Relaxed point defects in Hf5O2N5 (C2/m)

Each is one defect in a periodic cell, named by the atoms that it adds and removes. Nearby atoms may have rearranged, and its site needn't be the most stable one. Unless it was free, the lattice is the bulk crystal's, which may come from another functional.

One interstitial Al atom (AlHf30N30O12), relaxed in r2SCAN with the lattice free:
73
Lattice="0 -9.2202 0 -2.8038 4.6101 -8.822 10.4274 0 0.029" pbc="T T T"
Hf -2.755 -4.613 -8.811
Hf -2.786 -1.539 -8.806
Hf -2.786 1.534 -8.806
Hf 2.448 -2.974 -8.572
Hf 2.448 2.969 -8.572
N -1.245 -3.077 -8.356
N 3.969 -1.532 -8.377
N 3.969 1.526 -8.377
N -1.245 3.072 -8.356
N 3.941 -4.613 -8.326
N -1.272 -0.003 -8.347
Hf 5.061 -0.003 -7.19
Hf -0.217 -4.613 -7.064
Hf 5.086 -3.095 -7.114
Hf -0.191 -1.528 -7.126
Hf -0.191 1.523 -7.126
Hf 5.086 3.09 -7.114
O 6.67 -4.613 -6.913
O 1.366 -3.089 -6.87
O 6.658 -1.529 -6.92
O 1.428 -0.003 -6.944
O 6.658 1.523 -6.92
O 1.366 3.084 -6.87
N 3.989 -1.54 -5.767
N 3.989 1.535 -5.767
N -1.151 -6.152 -5.695
N 4.043 -4.613 -5.676
N -1.151 -3.073 -5.695
N -1.144 -0.003 -5.692
Hf 2.505 -0.003 -5.135
Hf 2.556 -6.124 -5.047
Hf 7.784 -4.613 -5.041
Hf 2.556 -3.102 -5.047
Hf 7.811 -1.531 -5.039
Hf 7.811 1.526 -5.039
N 6.391 -0.003 -4.454
N 6.422 -6.142 -4.44
N 1.198 -4.613 -4.378
N 6.422 -3.083 -4.44
N 1.22 -1.529 -4.374
N 1.22 1.524 -4.374
Hf 5.041 -1.621 -3.986
Hf 5.041 1.615 -3.986
Hf -0.149 -6.149 -3.714
Hf 5.063 -4.613 -3.71
Hf -0.149 -3.076 -3.714
Hf -0.139 -0.003 -3.696
N 3.592 -6.166 -3.103
N 8.806 -4.613 -3.078
N 3.592 -3.059 -3.103
N 8.791 -1.544 -3.062
N 3.67 -0.003 -3.092
N 8.791 1.538 -3.062
O 1.022 -6.155 -1.855
O 6.245 -4.613 -1.873
O 1.022 -3.071 -1.855
O 1.062 -0.003 -1.854
Al 5.012 -0.003 -1.857
O 6.081 -7.822 -1.847
O 6.081 -1.404 -1.847
Hf 2.58 -7.616 -1.626
Hf 7.846 -6.138 -1.616
Hf 2.625 -4.613 -1.634
Hf 7.846 -3.088 -1.616
Hf 2.58 -1.61 -1.626
Hf 7.926 -0.003 -1.547
N 8.958 -4.613 -0.452
N 3.835 -0.003 -0.466
N 8.97 -7.686 -0.409
N 3.743 -6.162 -0.425
N 3.743 -3.063 -0.425
N 8.97 -1.54 -0.409
Hf 5.232 -4.613 -0.031
